Relaxed point defects in GeSiO4 (P3121)

Each is one defect in a periodic cell, named by the atoms that it adds and removes. Nearby atoms may have rearranged, and its site needn't be the most stable one. Unless it was free, the lattice is the bulk crystal's, which may come from another functional.

B in place of one Si atom (BGe12O48Si11, atomic moments summing to 0.9 μB), loosely relaxed in r2SCAN:
72
Lattice="9.8997 0 0 4.9498 8.5734 0 0 0 11.0591" pbc="T T T"
Ge 6.302 2.338 0
Ge 13.682 6.627 0.011
O 2.983 2.532 0.581
O 7.942 2.532 0.571
O 5.398 6.848 0.626
O 10.353 6.896 0.567
O 10.304 1.616 1.253
O 12.714 6.022 1.339
O 7.795 6.076 1.277
O 5.365 1.764 1.369
Si 8.8 1.902 1.801
Si 3.829 1.973 1.847
Si 6.285 6.25 1.842
Si 11.186 6.269 1.819
O 3.279 0.53 2.342
O 8.188 0.491 2.325
O 10.612 4.831 2.295
O 5.766 4.802 2.364
O 8.747 2.921 3.068
O 3.707 3.027 3.081
O 6.225 7.264 3.109
O 11.119 7.276 3.092
Ge 4.74 4.298 3.701
Ge 9.691 4.261 3.674
Ge 7.234 8.566 3.684
Ge 12.143 8.566 3.685
O 1.265 1.29 4.258
O 6.158 1.277 4.273
O 8.661 5.537 4.291
O 3.802 5.646 4.299
O 10.707 3.749 5.017
O 8.228 8.034 5.03
O 5.652 3.721 5.084
O 13.136 8.072 5.05
Si 1.329 2.298 5.529
Si 6.231 2.281 5.549
Si 8.78 6.591 5.525
Si 3.851 6.66 5.569
O 7.762 2.522 6.023
O 10.317 6.799 6
O 2.841 2.463 6.09
O 5.354 6.945 6.121
O 10.345 1.693 6.743
O 5.403 1.649 6.801
O 7.935 6.036 6.794
O 12.892 6.024 6.795
Ge 8.729 1.922 7.354
Ge 11.252 6.219 7.368
Ge 3.792 1.889 7.451
Ge 6.347 6.354 7.452
O 10.639 4.687 7.945
O 8.11 0.405 7.96
O 5.705 4.826 8.022
O 3.166 0.353 8.086
O 3.813 3.096 8.718
O 8.71 3.056 8.693
O 11.167 7.343 8.722
O 6.383 7.461 8.836
Si 9.698 4.24 9.194
Si 4.749 4.317 9.229
B 7.259 8.569 9.222
Si 12.118 8.563 9.217
O 1.45 1.114 9.593
O 6.214 1.207 9.712
O 3.757 5.5 9.726
O 8.759 5.464 9.697
O 10.646 3.737 10.41
O 8.104 8.194 10.354
O 5.687 3.868 10.479
O 13.061 8.147 10.472
Ge 1.396 2.212 10.981
Ge 8.742 6.658 10.976

B in place of one Si atom (BGe27O108Si26, charge -1), loosely relaxed in r2SCAN:
162
Lattice="7.4248 -4.2867 -11.0591 0 8.5734 -11.0591 7.4248 4.2867 11.0591" pbc="T T T"
O 8.68 5.593 -17.863
O 5.732 3.785 -17.06
Si 6.339 2.37 -16.533
O 7.84 2.637 -16.001
O 7.881 5.98 -15.378
Ge 6.277 6.213 -14.754
Ge 11.174 6.109 -14.657
Ge 8.842 2.105 -14.629
O 5.628 4.702 -14.165
O 8.174 0.543 -14.13
O 10.58 4.591 -14.083
O 6.241 7.342 -13.413
O 11.211 7.35 -13.399
O 8.87 3.139 -13.241
Si 7.234 0.056 -12.913
Si 4.698 4.287 -12.902
B 9.736 4.286 -12.904
O 8.865 5.43 -12.564
O 6.241 1.232 -12.395
O 3.742 5.504 -12.416
O 10.584 3.984 -11.725
O 8.171 8.028 -11.675
O 3.193 8.147 -11.651
O 13.102 8.147 -11.652
O 8.151 -0.406 -11.648
O 5.625 3.871 -11.638
Ge 11.176 2.464 -11.151
Ge 8.839 6.466 -11.178
Ge 8.768 -1.932 -11.069
Ge 6.276 2.359 -11.051
Ge 3.819 6.622 -11.063
Ge 13.714 6.622 -11.056
O 5.456 6.824 -10.493
O 10.398 6.847 -10.452
O 7.88 2.591 -10.427
O 10.28 1.797 -9.77
O 7.839 5.935 -9.806
O 7.823 -2.543 -9.72
O 5.317 1.732 -9.718
O 2.869 6.024 -9.713
O 12.782 6.03 -9.694
Si 6.339 6.204 -9.272
Si 6.298 -2.325 -9.214
Si 3.796 1.962 -9.215
Si 8.772 1.979 -9.224
Si 1.341 6.247 -9.217
Si 11.242 6.245 -9.217
O 8.226 0.531 -8.72
O 5.734 4.789 -8.744
O 10.692 4.807 -8.707
O 3.25 9.094 -8.733
O 8.196 9.096 -8.718
O 13.153 9.103 -8.711
O 6.212 -1.289 -7.965
O 3.714 2.994 -7.963
O 6.249 7.233 -8.01
O 1.248 7.275 -7.963
O 11.16 7.268 -7.951
O 8.682 2.982 -7.944
Ge 7.235 0.001 -7.372
Ge 4.738 4.294 -7.387
Ge 9.688 4.287 -7.369
Ge 2.262 8.573 -7.376
Ge 7.196 8.558 -7.382
Ge 12.164 8.568 -7.36
O 6.211 1.292 -6.782
O 11.135 1.304 -6.775
O 3.735 5.595 -6.798
O 8.674 5.587 -6.784
O 6.161 9.834 -6.778
O 11.139 9.867 -6.785
O 13.674 5.629 -6.737
O 3.219 -0.529 -6.024
O 8.223 -0.53 -6.022
O 0.769 3.764 -6.026
O 5.726 3.758 -6.034
O 10.674 3.766 -6.01
O 8.192 8.046 -6.026
O 3.265 8.054 -6.037
Si 3.797 -1.962 -5.531
Si 8.771 -1.979 -5.522
Si 1.344 2.336 -5.53
Si 6.298 2.326 -5.532
Si 11.242 2.329 -5.52
Si 3.818 6.615 -5.53
Si 8.767 6.614 -5.529
O 5.359 6.828 -5.056
O 10.279 -1.798 -4.979
O 5.317 -1.734 -5.029
O 2.877 2.545 -5.044
O 7.823 2.543 -5.027
O 12.773 2.548 -5.03
O 10.295 6.836 -5.033
O 5.451 1.73 -4.279
O 10.402 1.73 -4.265
O 2.975 6.011 -4.295
O 7.926 6.016 -4.274
O 12.881 6.036 -4.253
O 5.387 10.251 -4.26
O 10.366 10.301 -4.286
Ge 8.769 1.933 -3.678
Ge 3.824 1.962 -3.684
Ge 13.73 1.968 -3.675
Ge 6.29 6.238 -3.691
Ge 11.245 6.238 -3.683
Ge 8.739 10.529 -3.69
O 3.195 0.437 -3.099
O 8.153 0.407 -3.098
O 13.115 0.444 -3.087
O 5.68 4.713 -3.093
O 10.62 4.714 -3.094
O 8.141 9 -3.093
O 13.709 3.12 -2.355
O 3.785 3.074 -2.33
O 8.727 3.065 -2.335
O 6.25 7.355 -2.337
O 11.168 7.356 -2.33
O 8.717 11.658 -2.344
Si 12.155 -0.014 -1.854
Si 7.233 -0.056 -1.835
Si 2.254 0.006 -1.846
Si 4.731 4.301 -1.834
Si 9.678 4.281 -1.842
Si 7.193 8.573 -1.844
O 1.302 1.223 -1.354
O 11.209 1.213 -1.359
O 3.786 5.511 -1.351
O 6.249 9.792 -1.351
O 6.284 1.167 -1.334
O 8.715 5.489 -1.346
O 5.687 3.842 -0.599
O 10.617 3.849 -0.587
O 8.137 8.146 -0.592
Ge 6.304 2.318 -0.013
Ge 11.249 2.325 -0.004
Ge 8.738 6.617 0.002
O 7.934 2.544 0.582
O 2.977 2.556 0.58
O 12.876 2.556 0.591
O 10.365 6.843 0.598
O 5.387 6.893 0.573
O 7.925 11.131 0.587
O 5.347 1.737 1.342
O 7.758 6.043 1.337
O 10.301 1.74 1.354
Si 8.769 1.95 1.842
Si 3.818 1.958 1.834
Si 6.222 6.292 1.82
O 5.686 4.847 2.339
O 10.646 4.815 2.339
O 8.193 9.101 2.341
O 3.712 2.985 3.088
O 8.655 2.982 3.094
O 6.162 7.315 3.09
Ge 4.714 4.288 3.687
Ge 9.653 4.287 3.686
Ge 7.196 8.59 3.695
O 8.654 5.592 4.276
O 5.682 3.727 5.038
Si 6.222 2.281 5.552
O 7.758 2.528 6.035
O 7.935 6.027 6.789
